Relaxed crystal structures

Ca2Co2SiC (Immm), relaxed in r2SCAN:
{"group": "Immm", "cell": {"a": 3.826, "b": 5.958, "c": 8.879}, "sites": [["Ca", "4i", 0, 0, 0.3107], ["Co", "4g", 0, 0.2071, 0], ["Si", "2b", 0, 0.5, 0.5], ["C", "2d", 0.5, 0, 0.5]]}

CaSi2O5 (C2/c), relaxed in r2SCAN:
{"group": "C2/c", "cell": {"a": 6.355, "b": 8.392, "c": 6.561, "beta": 113.35}, "sites": [["Ca", "4e", 0, 0.1714, 0.25], ["Si", "4b", 0.5, 0, 0.5], ["Si", "4e", 0, 0.1858, 0.75], ["O", "4e", 0.5, 0.0593, 0.75], ["O", "8f", 0.1977, 0.0668, 0.9129], ["O", "8f", 0.4042, 0.2003, 0.3963]]}

Al2SiO5 (C2/c), relaxed in r2SCAN:
{"group": "C2/c", "cell": {"a": 9.398, "b": 4.669, "c": 6.626, "beta": 111.98}, "sites": [["Al", "8f", 0.1332, 0.4901, 0.2268], ["Si", "4a", 0, 0, 0], ["O", "4e", 0, 0.8127, 0.25], ["O", "8f", 0.0814, 0.3258, 0.4519], ["O", "8f", 0.3195, 0.6429, 0.3545]]}

ZnAl3SiN5 (P1), relaxed in r2SCAN:
{"group": "P1", "cell": {"a": 8.184, "b": 5.352, "c": 5.009, "alpha": 89.95, "beta": 90.08, "gamma": 109.05}, "sites": [["Si", "1a", 0, 0, 0], ["Al", "1a", 0.1996, 0.6031, -0.0022], ["Zn", "1a", 0.3998, 0.2084, -0.0037], ["Al", "1a", 0.6008, 0.814, -0.003], ["Al", "1a", 0.801, 0.4019, -0.0032], ["Al", "1a", -0.0015, 0.3307, 0.4926], ["Al", "1a", 0.203, 0.9385, 0.4958], ["Al", "1a", 0.4003, 0.5445, 0.5011], ["Si", "1a", 0.6003, 0.1382, 0.4994], ["Zn", "1a", 0.7997, 0.74, 0.4972], ["N", "1a", 0.0156, 0.0185, 0.3482], ["N", "1a", 0.1957, 0.602, 0.376], ["N", "1a", 0.413, 0.2079, 0.4064], ["N", "1a", 0.5878, 0.828, 0.3737], ["N", "1a", 0.7895, 0.371, 0.3738], ["N", "1a", 0.0006, 0.3147, 0.8779], ["N", "1a", 0.1746, 0.9221, 0.8719], ["N", "1a", 0.4014, 0.5651, 0.8723], ["N", "1a", 0.6141, 0.1422, 0.8479], ["N", "1a", 0.8099, 0.7487, 0.9084]]}

Zn2Be3Si5N10 (P1), relaxed in r2SCAN:
{"group": "P1", "cell": {"a": 7.84, "b": 5.095, "c": 4.824, "alpha": 89.97, "beta": 90.15, "gamma": 108.96}, "sites": [["Si", "1a", 0, 0, 0], ["Si", "1a", 0.1994, 0.6125, -0.0157], ["Zn", "1a", 0.4011, 0.2064, -0.0136], ["Be", "1a", 0.5983, 0.8101, -0.0112], ["Si", "1a", 0.8035, 0.4005, -0.0115], ["Be", "1a", 0.0059, 0.3299, 0.4671], ["Be", "1a", 0.1963, 0.943, 0.4847], ["Si", "1a", 0.3939, 0.5492, 0.4838], ["Si", "1a", 0.6024, 0.1384, 0.4848], ["Zn", "1a", 0.8061, 0.746, 0.4858], ["N", "1a", 0.0245, 0.03, 0.3503], ["N", "1a", 0.2008, 0.6065, 0.3488], ["N", "1a", 0.409, 0.2229, 0.4041], ["N", "1a", 0.5763, 0.8117, 0.3525], ["N", "1a", 0.7999, 0.3663, 0.3471], ["N", "1a", 0.0034, 0.3352, 0.8645], ["N", "1a", 0.1762, 0.914, 0.852], ["N", "1a", 0.3941, 0.5777, 0.8463], ["N", "1a", 0.626, 0.1413, 0.8456], ["N", "1a", 0.801, 0.7324, 0.9047]]}

ZnSi4C3N2 (Cmc21), relaxed in r2SCAN:
{"group": "Cmc2_1", "cell": {"a": 3.043, "b": 26.889, "c": 5.043}, "sites": [["Zn", "4a", 0, 0.966, 0], ["Si", "4a", 0, 0.1671, -0.0247], ["Si", "4a", 0, 0.366, -0.0251], ["Si", "4a", 0, 0.5693, 0.0001], ["Si", "4a", 0, 0.7665, -0.0244], ["N", "4a", 0, 0.9606, 0.4041], ["N", "4a", 0, 0.5737, 0.3452], ["C", "4a", 0, 0.1676, 0.3517], ["C", "4a", 0, 0.3668, 0.3508], ["C", "4a", 0, 0.7669, 0.3511]]}

CrVSiN4 (Imma), relaxed in r2SCAN:
{"group": "Imma", "cell": {"a": 5.673, "b": 5.685, "c": 8.006}, "sites": [["Si", "4e", 0, 0.25, 0.1233], ["Cr", "4b", 0, 0, 0.5], ["V", "4d", 0.25, 0.25, 0.75], ["N", "8h", 0, 0.5038, 0.2492], ["N", "8i", 0.249, 0.25, 0.9959]]}

SiP2ON4 (Pbam), relaxed in r2SCAN:
{"group": "Pbam", "cell": {"a": 7.245, "b": 7.745, "c": 2.734}, "sites": [["Si", "2a", 0, 0, 0], ["P", "4h", 0.1534, 0.3513, 0.5], ["N", "4h", 0.3511, 0.4379, 0.5], ["N", "4g", 0.1166, 0.2413, 0], ["O", "2d", 0, 0.5, 0.5]]}

CuAl2Si2N5 (P21), relaxed in r2SCAN:
{"group": "P2_1", "cell": {"a": 5.295, "b": 4.984, "c": 8.032, "beta": 109.06}, "sites": [["Cu", "2a", 0.7438, 0, 0.8014], ["Si", "2a", 0.3449, -0.0175, 0.0011], ["Al", "2a", 0.9323, -0.0164, 0.1951], ["Si", "2a", 0.5338, -0.0162, 0.4004], ["Al", "2a", 0.1397, -0.0181, 0.6057], ["N", "2a", 0.7162, 0.4096, 0.8002], ["N", "2a", 0.3507, 0.3323, 0.9825], ["N", "2a", 0.8873, 0.3543, 0.1851], ["N", "2a", 0.5564, 0.3328, 0.4329], ["N", "2a", 0.1491, 0.366, 0.5963]]}
